Relaxed surfaces of NiPdSb2 (P-3m1)

Miller indices refer to the conventional cell with roughly a = 4.0 Å, c = 5.3 Å. A slab's termination, or an adsorbate's site, needn't be the most stable one. Unless it was free, the lattice is the bulk crystal's, which may come from another functional.

A (10-10) slab (3 Ni, 3 Pd and 6 Sb atoms), relaxed in r2SCAN:
12
Lattice="4.0022 0 0 0 5.4341 0 0 0 23.5228" pbc="T T F"
Sb 0 4.227 7.283
Pd 2.001 2.705 8.422
Ni 2.001 5.34 8.429
Sb 0 1.181 9.346
Sb 2.001 4.192 10.684
Ni 0 0 11.761
Pd 0 2.717 11.761
Sb 2.001 1.242 12.839
Sb 0 4.253 14.177
Ni 2.001 0.094 15.093
Pd 2.001 2.729 15.101
Sb 0 1.207 16.24

A (10-10) slab with H added as an adsorbate (1 H, 6 Ni, 6 Pd and 12 Sb atoms), relaxed in r2SCAN with the first 14 atoms held:
25
Lattice="4.0022 5.4341 0 -4.0022 5.4341 0 0 0 23.5228" pbc="T T F"
Sb 0 4.227 6.033
Sb 0 9.661 6.033
Ni -2.001 5.34 7.179
Ni 2.001 5.34 7.179
Pd -2.001 8.139 7.172
Pd 2.001 8.139 7.172
Sb 0 1.181 8.096
Sb 0 6.615 8.096
Sb -2.001 4.192 9.434
Sb 2.001 4.192 9.434
Ni 0 0 10.511
Pd 0 2.717 10.511
Ni 0 5.434 10.511
Pd 0 8.151 10.511
Sb 2.001 6.65 11.623
Sb -2.001 6.68 11.609
Sb -0.046 4.255 12.89
Sb 0.046 9.688 12.89
Pd 2 2.776 13.913
Ni -2.001 5.543 13.861
Ni 2.001 5.451 13.939
Pd 2.001 8.118 13.88
Sb 0.018 1.207 15.026
H 2.001 4.25 14.971
Sb -0.018 6.642 15.026

A (10-10) slab (6 Ni, 6 Pd and 12 Sb atoms), relaxed in r2SCAN with the first 14 atoms held:
24
Lattice="4.0022 5.4341 0 -4.0022 5.4341 0 0 0 23.5228" pbc="T T F"
Sb 0 4.227 6.033
Sb 0 9.661 6.033
Ni -2.001 5.34 7.179
Ni 2.001 5.34 7.179
Pd -2.001 8.139 7.172
Pd 2.001 8.139 7.172
Sb 0 1.181 8.096
Sb 0 6.615 8.096
Sb -2.001 4.192 9.434
Sb 2.001 4.192 9.434
Ni 0 0 10.511
Pd 0 2.717 10.511
Ni 0 5.434 10.511
Pd 0 8.151 10.511
Sb -2.001 6.671 11.591
Sb 2.001 6.674 11.591
Sb 0.002 4.234 12.932
Sb -0.002 9.667 12.932
Ni -2.001 5.509 13.834
Ni 2.001 5.513 13.835
Pd -2.002 8.147 13.857
Pd 2.001 8.15 13.855
Sb 0.001 1.188 14.984
Sb -0.001 6.623 14.983

A (10-10) slab with CO added as an adsorbate (1 C, 6 Ni, 1 O, 6 Pd and 12 Sb atoms), relaxed in r2SCAN with the first 14 atoms held:
26
Lattice="4.0022 5.4341 0 -4.0022 5.4341 0 0 0 23.5228" pbc="T T F"
Sb 0 4.227 6.033
Sb 0 9.661 6.033
Ni -2.001 5.34 7.179
Ni 2.001 5.34 7.179
Pd -2.001 8.139 7.172
Pd 2.001 8.139 7.172
Sb 0 1.181 8.096
Sb 0 6.615 8.096
Sb -2.001 4.192 9.434
Sb 2.001 4.192 9.434
Ni 0 0 10.511
Pd 0 2.717 10.511
Ni 0 5.434 10.511
Pd 0 8.151 10.511
Sb 2.001 6.66 11.539
Sb -2.001 6.637 11.653
Sb 0.041 4.346 12.9
Sb -0.041 9.78 12.9
Pd -2.001 2.826 13.645
Pd 2.001 2.749 13.836
Ni 2.001 5.6 13.856
Ni -2.001 5.507 14.134
Sb -0.106 1.419 15.005
Sb 0.106 6.854 15.005
C -2.001 4.796 15.745
O -2.001 4.373 16.812
